Relaxed crystal structures

Lu2MnCo5B2 (P4/mbm), relaxed in r2SCAN:
{"group": "P4/mbm", "cell": {"a": 8.902, "c": 3.008}, "sites": [["Mn", "2a", 0, 0, 0], ["Lu", "4g", 0.3228, 0.8228, 0], ["B", "4g", 0.1187, 0.6187, 0], ["Co", "2c", 0, 0.5, 0.5], ["Co", "8j", 0.2253, 0.0676, 0.5]]}

Pa2MnCo5B2 (P4/mbm), relaxed in r2SCAN:
{"group": "P4/mbm", "cell": {"a": 9.174, "c": 3.035}, "sites": [["Mn", "2a", 0, 0, 0], ["Pa", "4g", 0.323, 0.823, 0], ["B", "4g", 0.1172, 0.6172, 0], ["Co", "2c", 0, 0.5, 0.5], ["Co", "8j", 0.2269, 0.0678, 0.5]]}
